Relaxed structures from a DFT study of C on O's site in a stack of amorphous Al2O3 between Mo(110) electrodes

They can include metastable forms and reference structures, such as a clean host or a free molecule. Learned potentials proposed many of the starting structures, and made any amorphous part.

A periodic cell (Al66CMo80O98, net moment 1 μB), relaxed in r2SCAN:
245
Lattice="10.3305 0 0 -0.961 10.8722 0 0.2817 -0.5914 27.2371" pbc="T T T"
Mo 1.261 0.754 0.028
Mo 8.747 4.21 0.013
Mo 3.2 8.226 0.016
Mo 8.322 9.556 0.003
Mo 8.946 1.438 0.066
Mo 3.645 2.832 0.078
Mo 6.104 4.979 0.105
Mo 0.826 6.172 0.066
Mo 8.555 6.873 0.067
Mo 5.47 10.569 0.055
Mo 7.024 8.657 2.136
Mo 7.772 0.51 2.199
Mo 5.099 1.193 2.189
Mo 2.481 1.837 2.165
Mo -0.138 2.522 2.198
Mo 7.518 3.184 2.208
Mo 4.881 3.903 2.179
Mo 2.258 4.547 2.187
Mo -0.356 5.187 2.195
Mo 7.299 5.953 2.212
Mo 4.624 6.611 2.207
Mo 1.994 7.245 2.186
Mo -0.636 7.939 2.206
Mo 4.375 9.342 2.161
Mo 1.764 9.985 2.154
Mo -0.863 10.661 2.205
Mo 3.914 0.15 4.402
Mo 1.289 0.79 4.43
Mo 8.959 1.489 4.434
Mo 6.317 2.188 4.413
Mo 3.671 2.854 4.424
Mo 1.044 3.502 4.395
Mo 8.726 4.212 4.422
Mo 6.076 4.894 4.426
Mo 3.439 5.561 4.416
Mo 0.802 6.24 4.404
Mo 8.474 6.94 4.382
Mo 5.824 7.631 4.417
Mo 3.191 8.306 4.418
Mo 0.57 8.959 4.424
Mo 8.233 9.655 4.432
Mo 5.596 10.337 4.405
Mo 5.134 1.139 6.641
Mo -0.15 2.519 6.643
Mo 2.246 4.574 6.644
Mo -0.381 5.199 6.572
Mo 7.256 5.897 6.617
Mo 4.643 6.634 6.621
Mo -0.633 7.946 6.629
Mo 7.015 8.661 6.63
Mo 4.372 9.318 6.646
Mo -0.886 10.676 6.635
Mo 7.766 0.492 6.664
Mo 2.479 1.845 6.677
Mo 7.55 3.211 6.655
Mo 4.888 3.869 6.694
Mo 1.989 7.259 6.655
Mo 1.75 9.967 6.671
Mo 8.507 6.87 8.635
Mo 3.874 0.115 8.82
Mo 9.13 1.485 8.793
Mo 3.706 2.791 8.831
Mo 8.774 4.253 8.843
Mo 3.347 5.466 8.761
Mo 5.773 7.58 8.753
Mo 3.176 8.159 8.848
Mo 0.504 9.009 8.788
Mo 1.345 0.747 8.898
Mo 6.252 2.119 8.925
Mo 0.955 3.644 8.88
Mo 5.951 4.956 8.882
Mo 0.678 6.295 8.914
Mo 5.613 10.392 8.906
Mo 8.232 9.64 8.956
O 7.17 3.745 9.97
O 9.775 3.075 10.288
O 2.651 4.035 10.278
O 1.297 7.717 10.402
O 4.332 7.758 10.764
O 3.946 -0.22 11.046
Al 7.808 0.504 10.99
O 1.152 1.073 11.05
Al 8.204 7.827 11.004
Al 4.945 1.402 11.131
Al 4.414 9.522 11.143
Al 9.438 10.493 11.121
O 5.47 4.942 11.239
Al 5.303 6.589 11.625
Al 6.879 3.954 11.734
O 7.881 2.184 11.831
O 3.45 1.977 11.947
Al 2.518 3.42 11.924
Al 2.506 0.373 11.987
Al 0.738 8.074 12.048
Al 9.505 3.164 12.138
O 6.917 7.227 12.082
O 8.482 4.683 12.211
O 0.434 9.78 12.168
O 9.037 -0.089 12.317
O 9.432 7.408 12.331
O 0.879 3.603 12.631
O 5.832 1.016 12.764
O 4.059 9.428 12.938
Al 8.887 5.976 13.312
O 6.246 3.472 13.379
O 4.844 6.888 13.355
Al 7.27 1.964 13.533
O 3.148 4.102 13.469
O 1.823 7.73 13.473
Al 4.761 0.131 13.83
O 2.96 0.243 13.769
Al 6.537 7.386 13.823
Al 3.572 8.017 13.8
O 8.993 2.654 13.9
Al 7.906 10.349 14
O 0.113 5.785 14.095
Al 1.439 4.473 14.156
Al 4.717 3.688 14.259
O 6.959 8.948 14.287
O 7.566 6.131 14.568
O 7.72 0.668 14.752
O 10.409 -0.285 14.969
Al 1.119 6.949 14.96
Al 1.868 -0.06 15.118
O 4.622 2.211 15.206
O 2.322 5.691 15.246
O 5.114 5.069 15.33
O 4.352 10.435 15.37
O 0.506 3.683 15.51
Al 9.232 2.886 15.597
O 3.775 7.877 15.564
O 1.683 9.427 15.904
Al 3.86 6.131 15.963
Al 6.921 -0.216 16.128
Al 6.75 5.243 16.132
O 2.079 1.342 16.212
O 7.784 3.694 16.225
Al 3.828 1.589 16.605
O 0.426 7.2 16.573
Al 3.492 9.431 16.631
Al 9.816 -0.124 16.687
O 7.456 9.736 16.727
O 9.62 1.648 16.924
C 0.786 4.087 16.889
O 6.531 6.716 17.186
O 6.795 1.12 17.323
Al 0.844 8.707 17.396
O 5.183 9.451 17.541
O 4.235 0.204 17.599
Al 1.58 2.487 17.555
O -0.16 10.146 17.609
Al 6.89 2.851 17.705
O 5.912 4.28 17.689
O 3.9 6.122 17.669
Al 6.669 8.4 17.677
Al 0.403 5.792 17.757
O 3.311 2.69 17.923
O 2.588 8.65 18.108
Al 5.772 0.24 18.661
Al 5.332 5.613 18.707
O 9.322 5.809 18.733
Al 9.424 1.821 18.751
O 8.254 3.118 18.875
Al 3.202 7.127 18.936
O 1.635 6.221 19.012
O 9.343 0.13 19.134
O 0.246 8.382 19.137
O 0.789 2.217 19.184
O 5.696 2.104 19.283
O 7.329 8.43 19.319
Al 4.162 2.959 19.418
Al -0.509 9.947 19.467
Al 8.339 4.757 19.605
Al 2.295 9.714 19.625
O 4.871 7.18 19.664
O 3.996 4.639 19.85
O 1.933 -0.07 20.041
O 6.697 5.39 20.009
O 3.842 10.29 19.979
O 7.003 0.206 20.112
Al 0.87 7.139 20.352
Al 7.421 9.967 20.375
Al 1.652 1.576 20.622
Al 6.407 7.46 20.615
O 2.277 8.28 20.637
O 3.325 2.09 20.755
Al 6.601 1.819 20.933
O 9.191 4.622 21.231
O 9.077 9.826 21.158
O 8.24 2.074 21.373
Al 3.283 5.081 21.422
Al 4.823 10.054 21.44
O 6.297 9.035 21.462
O 5.702 3.295 21.583
O -0.357 7.444 21.608
O 1.984 6.198 21.655
O 0.637 2.061 22.006
Al 6.204 4.978 21.953
O 7.304 6.546 21.998
Al 9.427 3.036 22.075
O 4.673 5.897 22.133
O 5.504 0.862 22.179
Al 9.015 6.126 22.162
Al 4.263 2.451 22.299
Al 2.645 7.772 22.392
O 3.927 8.977 22.517
O 3.005 3.782 22.581
Al -0.425 9.064 22.613
O 1.4 -0.27 23.436
O 1.218 8.316 23.49
O 8.415 8.884 23.646
Al 0.701 1.325 23.705
O 9.268 3.53 23.748
O 6.159 4.699 23.773
O 8.96 6.161 23.904
O 4.412 2.171 24.041
Al 4.799 5.987 23.972
O 5.874 7.409 24.036
O 5.788 10.226 23.967
Al 5.529 0.709 24.113
O 9.307 0.968 24.05
O 3.335 7.15 24.072
Al 7.621 7.326 24.164
Al 4.637 8.78 24.218
Al 2.392 3.969 24.276
Al 7.515 10.293 24.26
O 1.179 5.316 24.406
O 6.755 1.971 24.704
O 1.502 2.516 24.714
Al 1.527 9.833 24.745
O 3.339 10.251 24.697
Al 5.497 3.42 24.906
O 3.917 4.676 24.922
Al 9.772 4.881 24.917
Al 1.683 7.025 24.901
Al 8.488 2.392 24.962
O 7.765 7.452 25.956
O 4.948 8.477 26.032
O 7.521 10.173 26.009
Mo 4.16 -0.342 27.105
Mo 1.285 2.834 27.068
Mo 3.754 5.014 27.134
Mo 0.876 8.405 27.145
Mo 6.573 1.722 27.174
Mo 6.102 7.054 27.211

A periodic cell (Al66CMo80O98, net moment 1 μB), relaxed in r2SCAN:
245
Lattice="10.3305 0 0 -0.961 10.8722 0 0.2817 -0.5914 27.2371" pbc="T T T"
Mo 1.239 0.704 0.03
Mo 8.727 4.164 0.025
Mo 8.524 6.83 0.048
Mo 3.172 8.172 0
Mo 5.441 10.529 0.048
Mo 8.924 1.393 0.054
Mo 3.62 2.786 0.075
Mo 6.084 4.939 0.096
Mo 0.806 6.128 0.054
Mo 7.004 8.616 2.122
Mo 1.744 9.943 2.148
Mo 7.752 0.473 2.189
Mo 5.078 1.154 2.185
Mo 2.459 1.797 2.161
Mo -0.162 2.482 2.197
Mo 7.498 3.149 2.202
Mo 4.862 3.866 2.174
Mo 2.236 4.51 2.183
Mo -0.378 5.15 2.188
Mo 7.276 5.915 2.204
Mo 4.605 6.574 2.2
Mo 1.975 7.207 2.177
Mo -0.656 7.899 2.197
Mo 4.354 9.305 2.154
Mo -0.885 10.621 2.195
Mo 3.9 0.114 4.396
Mo 1.271 0.761 4.427
Mo 8.94 1.456 4.43
Mo 6.306 2.15 4.407
Mo 3.655 2.822 4.418
Mo 1.025 3.473 4.392
Mo 8.71 4.18 4.424
Mo 6.062 4.86 4.424
Mo 3.424 5.53 4.411
Mo 0.785 6.211 4.402
Mo 8.453 6.91 4.376
Mo 5.808 7.594 4.413
Mo 3.176 8.271 4.419
Mo 0.552 8.926 4.417
Mo 8.215 9.622 4.423
Mo 5.584 10.298 4.396
Mo 5.134 1.096 6.621
Mo 2.233 4.551 6.631
Mo -0.397 5.178 6.577
Mo 7.247 5.874 6.628
Mo 4.635 6.605 6.633
Mo 9.68 7.92 6.625
Mo 7 8.635 6.635
Mo 4.369 9.28 6.647
Mo 9.422 10.653 6.621
Mo 7.758 0.462 6.673
Mo 2.462 1.813 6.661
Mo 10.159 2.492 6.66
Mo 7.532 3.184 6.666
Mo 4.886 3.842 6.673
Mo 1.972 7.234 6.652
Mo 1.74 9.938 6.667
Mo 8.496 6.848 8.647
Mo 3.357 5.469 8.735
Mo 3.881 0.075 8.801
Mo 9.112 1.437 8.831
Mo 3.727 2.757 8.769
Mo 5.76 7.585 8.764
Mo 0.473 9.003 8.765
Mo 1.318 0.723 8.893
Mo 6.288 2.115 8.921
Mo 0.931 3.627 8.858
Mo 8.754 4.227 8.884
Mo 5.994 4.934 8.921
Mo 0.666 6.273 8.905
Mo 3.173 8.117 8.889
Mo 8.215 9.608 8.945
Mo 5.639 10.409 8.953
O 7.176 3.659 10.039
O 2.677 3.988 10.134
O 9.791 3.085 10.325
O 1.287 7.764 10.345
O 4.313 7.787 10.824
O 1.13 1.062 10.995
Al 4.799 1.419 11.016
Al 8.206 7.824 11.049
O 2.902 10.617 10.997
O 5.634 5.09 11.142
Al 9.334 10.538 11.131
Al 4.399 9.563 11.243
Al 7.494 0.745 11.366
Al 2.62 3.554 11.831
Al 6.946 4.033 11.814
Al 5.254 6.634 11.768
Al 2.462 0.37 11.986
O 3.409 2.011 11.979
Al 0.76 8.119 12.024
O 7.98 2.358 12.134
O 6.873 7.373 12.102
Al 9.639 3.298 12.228
O 8.568 4.783 12.225
O 0.333 9.809 12.155
O 8.935 -0.031 12.295
O 9.468 7.416 12.335
O 5.879 0.938 12.401
O 1.03 3.763 12.59
O 3.427 4.63 12.953
O 4.155 9.533 13.03
O 1.892 7.786 13.342
O 6.205 3.606 13.409
Al 9.027 6.002 13.39
O 4.901 6.986 13.477
O 3.005 0.134 13.679
Al 4.837 0.38 13.817
Al 6.602 7.492 13.88
Al 3.584 8.108 13.851
Al 7.506 2.485 13.979
Al 1.839 4.757 14.032
Al 7.854 10.487 14.002
O 9.269 2.956 14.127
O 0.259 5.817 14.165
Al 4.493 3.735 14.252
O 6.914 9.091 14.346
O 7.64 6.182 14.524
O 7.637 0.822 14.693
O 4.797 2.007 14.848
O 10.372 -0.173 14.903
Al 1.857 -0.216 14.974
O 2.729 3.537 14.979
Al 1.118 7.195 15.028
O 2.475 6.069 15.161
O 5.106 5.059 15.364
O 5.16 -0.276 15.493
O 3.936 8.046 15.613
O 1.298 9.024 15.623
Al 9.421 3.172 15.884
O 2.312 1.12 16.038
Al 3.991 6.274 15.987
Al 6.923 -0.112 16.094
O 7.642 3.601 16.052
Al 6.741 5.303 16.089
Al 4.123 1.297 16.401
Al 2.106 2.899 16.474
Al 9.872 -0.027 16.655
O 0.341 7.006 16.673
O 7.458 9.901 16.719
C 0.559 3.999 16.79
Al 3.64 9.387 16.763
O 9.497 1.664 16.933
O 6.64 6.908 16.9
O 6.538 1.214 17.232
Al 0.709 8.579 17.37
O 3.584 2.702 17.529
Al 6.756 8.478 17.608
O 5.247 9.509 17.588
O -0.144 10.123 17.55
O 4.152 0.095 17.739
Al 6.859 2.902 17.696
O 6.094 4.468 17.731
O 3.991 6.218 17.704
Al 0.469 5.613 17.819
O 2.515 8.623 18.007
Al 5.756 0.252 18.696
Al 9.561 1.921 18.725
O 8.239 3.138 18.854
Al 5.248 5.543 18.854
O 1.719 6.186 18.984
Al 3.186 7.19 18.98
O 9.391 0.201 19.14
O 9.567 5.803 19.087
O 0.164 8.371 19.109
Al 4.036 2.855 19.225
O 5.657 2.136 19.287
O 7.331 8.454 19.289
Al -0.502 9.978 19.431
O 0.655 2.489 19.482
Al 2.284 9.775 19.507
Al 8.364 4.732 19.665
O 3.985 4.528 19.796
O 4.857 7.145 19.762
O 1.919 -0.038 20.009
O 3.856 10.215 19.983
O 7.004 0.24 20.051
O 6.72 5.415 20.077
Al 0.733 7.047 20.22
Al 7.439 10.03 20.341
O 2.239 8.253 20.513
Al 1.588 1.618 20.626
Al 6.439 7.486 20.608
O 3.308 2.065 20.671
Al 6.601 1.821 20.919
O 9.078 9.817 21.143
O 9.06 4.546 21.346
Al 3.252 5.024 21.366
O 6.321 9.075 21.445
Al 4.809 10.016 21.438
O 8.21 1.965 21.49
O 5.735 3.273 21.63
O 1.971 6.163 21.611
O -0.37 7.41 21.603
Al 6.22 4.959 21.975
O 0.654 2.009 22.127
Al 9.43 2.95 22.092
O 4.644 5.801 22.131
O 7.293 6.582 22.075
O 5.475 0.823 22.153
Al 4.251 2.418 22.218
Al 9.009 6.098 22.178
Al 2.593 7.747 22.285
O 2.965 3.723 22.532
O 3.9 8.923 22.489
Al -0.461 9.032 22.579
O 1.358 -0.324 23.488
O 1.203 8.276 23.459
O 8.386 8.842 23.637
Al 0.682 1.275 23.77
O 9.265 3.461 23.79
O 6.152 4.693 23.816
Al 4.751 5.949 23.949
O 8.959 6.125 23.922
O 4.377 2.141 23.988
O 5.819 7.375 24.047
O 5.744 10.186 23.967
Al 5.489 0.675 24.064
O 9.284 0.911 24.123
O 3.304 7.114 24.054
Al 7.573 7.269 24.098
Al 2.372 3.909 24.218
Al 4.584 8.732 24.198
Al 7.475 10.237 24.25
O 1.163 5.257 24.399
O 6.703 1.926 24.727
Al 1.505 9.764 24.718
O 3.303 10.215 24.686
O 1.501 2.478 24.784
Al 1.654 6.979 24.837
Al 5.443 3.38 24.871
O 3.876 4.624 24.906
Al 9.755 4.832 24.903
Al 8.443 2.341 24.958
O 7.731 7.401 25.928
O 4.905 8.449 26.033
O 7.479 10.119 26.011
Mo 1.268 2.794 27.05
Mo 4.132 -0.385 27.091
Mo 3.733 4.971 27.121
Mo 0.852 8.355 27.133
Mo 6.545 1.682 27.163
Mo 6.08 7.018 27.192
Mo 8.58 8.911 27.217

A periodic cell (Al66CMo80O98, net moment 1 μB), relaxed in r2SCAN:
245
Lattice="10.3305 0 0 -0.961 10.8722 0 0.2817 -0.5914 27.2371" pbc="T T T"
Mo 1.26 0.743 0.033
Mo 5.799 7.639 0.006
Mo 3.177 8.2 0.019
Mo 8.313 9.571 0.04
Mo 8.931 1.431 0.072
Mo 3.626 2.806 0.097
Mo 6.092 4.973 0.114
Mo 0.793 6.154 0.085
Mo 8.551 6.856 0.093
Mo 5.467 10.558 0.065
Mo 7.769 0.507 2.211
Mo 5.095 1.186 2.197
Mo 2.476 1.828 2.182
Mo -0.143 2.521 2.199
Mo 7.515 3.178 2.212
Mo 4.881 3.9 2.188
Mo 2.256 4.543 2.2
Mo -0.361 5.178 2.209
Mo 7.293 5.935 2.211
Mo 4.62 6.608 2.216
Mo 1.994 7.24 2.199
Mo -0.644 7.934 2.225
Mo 7.02 8.654 2.158
Mo 4.37 9.34 2.17
Mo 1.759 9.977 2.163
Mo -0.871 10.664 2.226
Mo 3.92 0.151 4.411
Mo 1.292 0.793 4.438
Mo 8.959 1.491 4.441
Mo 6.32 2.189 4.418
Mo 3.675 2.855 4.434
Mo 1.047 3.502 4.404
Mo 8.728 4.21 4.426
Mo 6.079 4.893 4.431
Mo 3.443 5.56 4.426
Mo 0.805 6.239 4.415
Mo 8.478 6.94 4.394
Mo 5.828 7.628 4.423
Mo 3.194 8.306 4.425
Mo 0.576 8.961 4.434
Mo 8.236 9.658 4.439
Mo 5.596 10.337 4.412
Mo 5.144 1.141 6.646
Mo -0.138 2.526 6.647
Mo -0.367 5.201 6.579
Mo 7.266 5.898 6.621
Mo 4.653 6.639 6.627
Mo -0.624 7.953 6.629
Mo 7.022 8.668 6.636
Mo -0.879 10.685 6.635
Mo 7.772 0.502 6.665
Mo 2.492 1.85 6.681
Mo 7.56 3.216 6.662
Mo 4.901 3.873 6.699
Mo 2.259 4.579 6.651
Mo 2.001 7.263 6.662
Mo 4.382 9.324 6.65
Mo 1.762 9.973 6.676
Mo 8.522 6.876 8.617
Mo 5.792 7.6 8.745
Mo 3.89 0.122 8.827
Mo 9.146 1.502 8.798
Mo 3.726 2.799 8.834
Mo 3.368 5.477 8.764
Mo 0.513 9.024 8.78
Mo 1.364 0.758 8.897
Mo 6.265 2.129 8.93
Mo 0.971 3.653 8.886
Mo 8.794 4.262 8.853
Mo 5.974 4.966 8.886
Mo 0.694 6.302 8.907
Mo 3.184 8.164 8.861
Mo 8.25 9.673 8.945
Mo 5.632 10.404 8.915
O 7.188 3.744 9.97
O 9.801 3.072 10.293
O 2.68 4.047 10.268
O 1.348 7.759 10.371
O 4.299 7.765 10.789
Al 8.247 7.905 10.95
Al 7.832 0.54 11.001
O 1.175 1.086 11.028
O 3.965 -0.214 11.055
Al 4.962 1.416 11.142
Al 4.438 9.532 11.138
Al 9.448 10.521 11.125
O 5.528 4.978 11.235
Al 5.317 6.618 11.62
Al 6.927 3.98 11.738
O 3.456 1.982 11.935
O 7.907 2.218 11.851
Al 2.557 3.444 11.92
Al 2.519 0.393 11.991
O 6.915 7.343 11.971
Al 0.808 8.117 12.027
Al 9.555 3.173 12.166
O 8.553 4.704 12.151
O 9.492 7.444 12.24
O 0.445 9.808 12.164
O 9.069 -0.017 12.328
O 0.931 3.607 12.638
O 5.824 1.082 12.79
O 4.142 9.464 12.938
Al 9.063 5.997 13.193
O 6.277 3.519 13.395
O 3.246 4.138 13.417
O 4.938 6.928 13.378
O 1.91 7.815 13.439
Al 7.288 2.017 13.546
Al 6.64 7.491 13.712
Al 4.766 0.144 13.823
O 2.967 0.244 13.775
Al 3.653 8.059 13.804
O 8.977 2.75 13.95
O 0.261 5.859 14.012
Al 7.932 10.444 14.028
Al 1.576 4.482 14.189
O 7.021 9.021 14.238
Al 4.745 3.687 14.291
O 7.707 6.2 14.354
O 7.71 0.745 14.769
Al 1.261 6.993 14.934
O 10.389 -0.223 15.001
Al 1.841 -0.063 15.117
O 2.512 5.791 15.158
O 4.542 2.292 15.323
O 5.235 5.064 15.328
O 4.349 10.488 15.369
O 3.837 7.954 15.577
Al 9.195 3.005 15.672
C 0.57 3.884 15.749
Al 6.924 5.438 15.783
Al 4.036 6.206 15.904
O 1.674 9.406 15.9
Al 6.894 -0.13 16.136
O 1.97 1.339 16.194
O 7.623 3.813 16.23
O 0.607 7.101 16.592
Al 3.481 9.494 16.634
Al 3.666 1.653 16.683
O 7.425 9.832 16.676
Al 9.785 -0.019 16.766
O 6.592 6.85 16.766
O 9.705 1.763 17.023
O 1.062 4.18 17.106
O 6.769 1.147 17.373
Al 0.838 8.677 17.397
Al 1.221 2.413 17.531
Al 6.681 8.42 17.518
O 5.165 9.459 17.536
O 4.211 0.234 17.597
Al 6.789 2.893 17.599
O 3.957 6.079 17.612
O -0.193 10.091 17.565
Al 0.601 5.758 17.808
O 5.367 3.808 17.991
O 2.969 2.562 18.059
O 2.565 8.676 18.172
O 9.429 5.698 18.557
Al 5.736 0.179 18.698
O 8.093 3.174 18.784
Al 5.129 5.373 18.814
Al 3.255 7.136 18.791
O 9.296 0.06 19.064
O 1.718 6.295 19.101
O 0.215 8.356 19.121
Al 9.15 1.809 19.22
O 7.292 8.333 19.172
O 0.556 2.33 19.278
Al 4.178 2.909 19.284
Al -0.512 9.958 19.411
O 5.572 1.837 19.497
Al 8.335 4.802 19.455
O 6.752 5.588 19.521
O 4.72 7.059 19.749
Al 2.232 9.762 19.73
O 1.882 0.053 19.875
O 3.948 4.543 19.959
O 3.868 10.092 19.985
O 7.037 0.052 20.175
Al 7.429 9.771 20.306
Al 0.874 7.24 20.424
Al 6.402 7.255 20.426
Al 1.643 1.67 20.545
O 3.324 2.079 20.759
Al 6.613 1.697 20.95
O 8.412 2 20.988
O 1.829 8.661 21.029
O 9.195 4.58 21.107
O 9.083 9.761 21.103
O 6.337 8.796 21.384
Al 4.904 9.906 21.418
Al 3.275 5.114 21.48
O 2.072 6.343 21.64
O -0.438 7.351 21.631
O 5.861 3.233 21.7
O 7.215 6.235 21.829
O 0.636 2.046 21.993
Al 9.445 3.014 21.962
Al 8.934 6.019 22.128
O 5.579 0.755 22.178
Al 4.239 2.454 22.251
Al 6.175 4.852 22.317
O 4.664 5.743 22.323
Al 2.573 7.862 22.493
O 3.988 8.884 22.532
O 2.937 3.767 22.571
Al -0.414 9.014 22.575
O 1.379 -0.308 23.427
O 9.118 3.509 23.618
O 1.154 8.269 23.634
O 8.418 8.86 23.64
Al 0.679 1.289 23.666
O 8.845 6.111 23.877
O 9.263 0.961 23.983
O 4.375 2.092 23.974
O 5.805 10.154 23.959
Al 5.514 0.634 24.055
O 6.12 4.628 24.063
O 5.9 7.332 24.069
Al 2.297 3.942 24.239
Al 4.742 5.949 24.15
O 3.314 7.148 24.167
Al 4.658 8.721 24.235
Al 7.639 7.352 24.264
Al 7.523 10.272 24.258
O 1.091 5.293 24.353
O 6.703 1.893 24.736
O 1.425 2.494 24.7
O 3.333 10.199 24.685
Al 1.498 9.839 24.774
Al 8.435 2.377 24.927
Al 9.688 4.832 24.883
Al 5.355 3.272 25.004
O 3.799 4.592 24.965
Al 1.636 6.972 24.954
O 7.777 7.467 26.017
O 7.53 10.169 26.007
O 4.954 8.461 26.05
Mo 4.147 -0.36 27.105
Mo 1.264 2.822 27.085
Mo 6.556 1.693 27.185
Mo 9.012 3.599 27.221
Mo 3.71 4.99 27.153
Mo 0.857 8.391 27.199
